Relaxed surfaces of KCu3O2 (P-3m1)

Miller indices refer to the conventional cell with roughly a = 5.2 Å, c = 4.2 Å. A slab's termination, or an adsorbate's site, needn't be the most stable one. Unless it was free, the lattice is the bulk crystal's, which may come from another functional.

A (0001) slab (18 Cu, 6 K and 12 O atoms), relaxed in r2SCAN+rVV10:
36
Lattice="5.0047 0 0 0 8.6684 0 0 0 29.9459" pbc="T T F"
K 0 0.174 8.069
O 2.502 7.403 8.972
O 0 2.676 9.109
Cu 0 4.266 10.018
Cu 1.254 6.525 10.008
Cu 3.751 6.525 10.008
Cu 2.502 0.017 10.293
Cu 1.254 2.124 10.325
Cu 3.751 2.124 10.325
O 0 5.748 11.087
O 2.502 1.427 11.484
K 2.502 4.391 12.53
K 0 8.628 12.607
O 2.502 7.208 13.832
O 0 2.905 13.853
Cu 1.251 2.167 14.973
Cu 3.754 2.167 14.973
Cu 0 4.342 14.985
Cu 1.251 6.501 14.973
Cu 3.754 6.501 14.973
Cu 2.502 8.66 14.961
O 2.502 1.429 16.093
O 0 5.795 16.114
K 2.502 4.375 17.338
K 0 8.612 17.416
O 0 2.907 18.462
O 2.502 7.254 18.859
Cu 1.248 2.21 19.621
Cu 3.756 2.21 19.621
Cu 0 4.317 19.653
Cu 2.502 0.068 19.928
Cu 1.248 6.477 19.938
Cu 3.756 6.477 19.938
O 2.502 1.658 20.837
O 0 5.599 20.974
K 2.502 4.16 21.877
